Relaxed structures: P63/mmc Mg(0001) on P63/mmc SrAgP(10-12)

16 cells of Mg(0001) on 3 of SrAgP(10-12), with [1-100] along [10-1-1]; the film is strained by +4.9% and +3.1% in the plane and −1.9% along its normal. The learned potential PET-MAD placed the film on the substrate, for up to three pairs of terminations. DFT then relaxed up to 6 Å on each side of the interface, with the rest of the substrate held and the rest of the film rigid, and the same atoms of each slab alone.

The interface (Ag48Mg80P48Sr48), relaxed in r2SCAN+rVV10:
224
Lattice="0 11.2251 0 -13.1819 0 0 0 0 46.08" pbc="T T F"
Ag -10.983 1.333 6.637
Ag -6.589 1.333 6.637
Ag -2.195 1.333 6.637
P -13.179 6.691 6.66
P -8.785 6.691 6.66
P -4.391 6.691 6.66
Sr -10.983 4.588 6.807
Sr -6.589 4.588 6.807
Sr -2.195 4.588 6.807
Sr -8.789 9.913 7.051
Sr -4.395 9.913 7.051
Sr -0.001 9.913 7.051
P -13.179 1.975 7.285
P -8.785 1.975 7.285
P -4.391 1.975 7.285
Ag -10.982 7.655 7.289
Ag -6.588 7.655 7.289
Ag -2.194 7.655 7.289
Ag -13.18 3.762 9.155
Ag -8.786 3.762 9.155
Ag -4.392 3.762 9.155
P -10.983 9.411 9.238
P -6.589 9.411 9.238
P -2.195 9.411 9.238
Sr -8.788 6.971 9.707
Sr -4.394 6.971 9.707
Sr 0 6.971 9.707
Sr -10.986 1.386 9.772
Sr -6.592 1.386 9.772
Sr -2.198 1.386 9.772
P -10.984 4.546 10.184
P -6.59 4.546 10.184
P -2.196 4.546 10.184
Ag -13.179 10.215 10.215
Ag -8.785 10.215 10.215
Ag -4.391 10.215 10.215
P -8.788 0.702 12.041
P -4.394 0.702 12.041
P 0 0.702 12.041
Ag -10.985 6.314 12.041
Ag -6.591 6.314 12.041
Ag -2.197 6.314 12.041
Sr -8.788 3.938 12.508
Sr -4.394 3.938 12.508
Sr 0 3.938 12.508
Sr -10.985 9.55 12.508
Sr -6.591 9.55 12.508
Sr -2.197 9.55 12.508
Ag -10.985 1.562 12.974
Ag -6.591 1.562 12.974
Ag -2.197 1.562 12.974
P -8.788 7.174 12.974
P -4.394 7.174 12.974
P 0 7.174 12.974
P -10.985 3.282 14.839
P -6.591 3.282 14.839
P -2.197 3.282 14.839
Ag -8.788 8.894 14.839
Ag -4.394 8.894 14.839
Ag 0 8.894 14.839
Sr -8.788 0.905 15.305
Sr -4.394 0.905 15.305
Sr 0 0.905 15.305
Sr -10.985 6.518 15.305
Sr -6.591 6.518 15.305
Sr -2.197 6.518 15.305
Ag -8.788 4.142 15.771
Ag -4.394 4.142 15.771
Ag 0 4.142 15.771
P -10.985 9.754 15.771
P -6.591 9.754 15.771
P -2.197 9.754 15.771
Ag -10.985 0.249 17.636
Ag -6.591 0.249 17.636
Ag -2.197 0.249 17.636
P -8.788 5.861 17.636
P -4.394 5.861 17.636
P 0 5.861 17.636
Sr -10.985 3.485 18.102
Sr -6.591 3.485 18.102
Sr -2.197 3.485 18.102
Sr -8.788 9.098 18.102
Sr -4.394 9.098 18.102
Sr 0 9.098 18.102
P -8.788 1.109 18.568
P -4.394 1.109 18.568
P 0 1.109 18.568
Ag -10.985 6.721 18.568
Ag -6.591 6.721 18.568
Ag -2.197 6.721 18.568
Ag -8.788 2.829 20.433
Ag -4.394 2.829 20.433
Ag 0 2.829 20.433
P -10.985 8.441 20.433
P -6.591 8.441 20.433
P -2.197 8.441 20.433
Sr -10.985 0.453 20.899
Sr -6.591 0.453 20.899
Sr -2.197 0.453 20.899
Sr -8.788 6.065 20.899
Sr -4.394 6.065 20.899
Sr 0 6.065 20.899
P -10.985 3.689 21.365
P -6.591 3.689 21.365
P -2.197 3.689 21.365
Ag -8.788 9.302 21.365
Ag -4.394 9.302 21.365
Ag 0 9.302 21.365
Ag -11.011 5.437 23.185
Ag -6.591 5.436 23.169
Ag -2.167 5.437 23.186
P -8.781 11.011 23.206
P -4.398 11.01 23.207
P 0.001 11.019 23.203
Sr -13.18 3.043 23.707
Sr -8.791 3.072 23.729
Sr -4.387 3.074 23.731
Sr -6.592 8.66 23.724
Sr -11.017 8.646 23.787
Sr -2.161 8.646 23.783
Ag -10.97 0.662 24.113
Ag -6.588 0.709 24.084
Ag -2.211 0.665 24.113
P -4.381 6.316 24.149
P -13.179 6.338 24.248
P -8.799 6.319 24.155
P -6.586 2.484 25.886
P -10.958 2.385 25.952
P -2.216 2.389 25.955
Ag -8.824 7.891 26.197
Ag -4.357 7.89 26.18
Sr -11 5.455 26.33
Sr -2.173 5.463 26.331
Sr -6.589 5.55 26.27
Sr -0.003 11.16 26.316
Sr -8.725 0.016 26.35
Sr -4.448 0.017 26.355
Ag -13.173 7.827 26.827
P -2.28 9.047 27.045
Ag -13.175 3.033 27.119
P -6.585 8.793 27.07
P -10.899 9.065 27.054
Ag -8.712 3.133 27.288
Ag -4.46 3.141 27.296
Mg -11.236 2.063 28.826
Mg -1.908 2.06 28.837
Mg -8.159 7.483 29.062
Mg -4.964 7.489 29.051
Mg -13.167 4.78 29.233
Mg -11.492 7.529 29.213
Mg -1.642 7.533 29.214
Mg -6.574 10.239 29.275
Mg -10.053 10.279 29.33
Mg -3.064 10.285 29.322
Mg -6.561 4.374 29.352
Mg -9.597 4.74 29.387
Mg -3.535 4.738 29.395
Mg -8.184 1.673 29.521
Mg -4.949 1.667 29.53
Mg -13.144 10.415 29.582
Mg -11.475 3.786 31.748
Mg -6.56 6.521 31.689
Mg -8.216 9.346 31.75
Mg -4.91 9.351 31.743
Mg -9.995 0.942 31.839
Mg -3.136 0.941 31.841
Mg -13.155 1.121 31.814
Mg -1.656 3.784 31.753
Mg -13.155 6.582 31.813
Mg -9.848 6.594 31.793
Mg -3.279 6.596 31.793
Mg -6.569 0.875 31.933
Mg -8.204 3.709 31.915
Mg -4.926 3.708 31.919
Mg -11.497 9.33 31.875
Mg -1.628 9.332 31.87
Mg -11.508 1.864 34.352
Mg -8.212 1.864 34.352
Mg -4.917 1.864 34.352
Mg -1.621 1.864 34.352
Mg -13.156 4.67 34.352
Mg -9.86 4.67 34.352
Mg -6.565 4.67 34.352
Mg -3.269 4.67 34.352
Mg -11.508 7.476 34.352
Mg -8.212 7.476 34.352
Mg -4.917 7.476 34.352
Mg -1.621 7.476 34.352
Mg -13.156 10.283 34.352
Mg -9.86 10.283 34.352
Mg -6.565 10.283 34.352
Mg -3.269 10.283 34.352
Mg -13.155 0.934 36.917
Mg -9.859 0.934 36.917
Mg -6.564 0.934 36.917
Mg -3.268 0.934 36.917
Mg -11.507 3.74 36.917
Mg -8.211 3.74 36.917
Mg -4.916 3.74 36.917
Mg -1.62 3.74 36.917
Mg -13.155 6.546 36.917
Mg -9.859 6.546 36.917
Mg -6.564 6.546 36.917
Mg -3.268 6.546 36.917
Mg -11.507 9.352 36.917
Mg -8.211 9.352 36.917
Mg -4.916 9.352 36.917
Mg -1.62 9.352 36.917
Mg -11.507 1.865 39.484
Mg -8.211 1.865 39.484
Mg -4.916 1.865 39.484
Mg -1.62 1.865 39.484
Mg -13.154 4.671 39.484
Mg -9.859 4.671 39.484
Mg -6.563 4.671 39.484
Mg -3.268 4.671 39.484
Mg -11.507 7.477 39.484
Mg -8.211 7.477 39.484
Mg -4.916 7.477 39.484
Mg -1.62 7.477 39.484
Mg -13.154 10.284 39.484
Mg -9.859 10.284 39.484
Mg -6.563 10.284 39.484
Mg -3.268 10.284 39.484

The strained slab of P63/mmc Mg(0001) alone (Mg80), relaxed in r2SCAN+rVV10:
80
Lattice="0 11.2251 0 -13.1819 0 0 0 0 24" pbc="T T F"
Mg -11.507 1.861 6.882
Mg -8.212 1.861 6.882
Mg -4.916 1.861 6.882
Mg -1.621 1.861 6.882
Mg -13.155 4.667 6.882
Mg -9.859 4.667 6.882
Mg -6.564 4.667 6.882
Mg -3.268 4.667 6.882
Mg -11.507 7.473 6.882
Mg -8.212 7.473 6.882
Mg -4.916 7.473 6.882
Mg -1.621 7.473 6.882
Mg -13.155 10.279 6.882
Mg -9.859 10.279 6.882
Mg -6.564 10.279 6.882
Mg -3.268 10.279 6.882
Mg -13.154 0.939 9.44
Mg -9.859 0.939 9.44
Mg -6.563 0.939 9.44
Mg -3.268 0.939 9.44
Mg -11.506 3.746 9.44
Mg -8.211 3.746 9.44
Mg -4.915 3.746 9.44
Mg -1.62 3.746 9.44
Mg -13.154 6.552 9.44
Mg -9.859 6.552 9.44
Mg -6.563 6.552 9.44
Mg -3.268 6.552 9.44
Mg -11.506 9.358 9.44
Mg -8.211 9.358 9.44
Mg -4.915 9.358 9.44
Mg -1.62 9.358 9.44
Mg -11.506 1.861 11.986
Mg -8.211 1.861 11.986
Mg -4.915 1.861 11.986
Mg -1.62 1.861 11.986
Mg -13.154 4.667 11.986
Mg -9.858 4.667 11.986
Mg -6.563 4.667 11.986
Mg -3.268 4.667 11.986
Mg -11.506 7.473 11.986
Mg -8.211 7.473 11.986
Mg -4.915 7.473 11.986
Mg -1.62 7.473 11.986
Mg -13.154 10.28 11.986
Mg -9.858 10.28 11.986
Mg -6.563 10.28 11.986
Mg -3.268 10.28 11.986
Mg -13.153 0.931 14.551
Mg -9.858 0.931 14.551
Mg -6.562 0.931 14.551
Mg -3.267 0.931 14.551
Mg -11.505 3.737 14.551
Mg -8.21 3.737 14.551
Mg -4.914 3.737 14.551
Mg -1.619 3.737 14.551
Mg -13.153 6.543 14.551
Mg -9.858 6.543 14.551
Mg -6.562 6.543 14.551
Mg -3.267 6.543 14.551
Mg -11.505 9.349 14.551
Mg -8.21 9.349 14.551
Mg -4.914 9.349 14.551
Mg -1.619 9.349 14.551
Mg -11.505 1.862 17.118
Mg -8.21 1.862 17.118
Mg -4.914 1.862 17.118
Mg -1.619 1.862 17.118
Mg -13.153 4.668 17.118
Mg -9.857 4.668 17.118
Mg -6.562 4.668 17.118
Mg -3.266 4.668 17.118
Mg -11.505 7.474 17.118
Mg -8.21 7.474 17.118
Mg -4.914 7.474 17.118
Mg -1.619 7.474 17.118
Mg -13.153 10.281 17.118
Mg -9.857 10.281 17.118
Mg -6.562 10.281 17.118
Mg -3.266 10.281 17.118
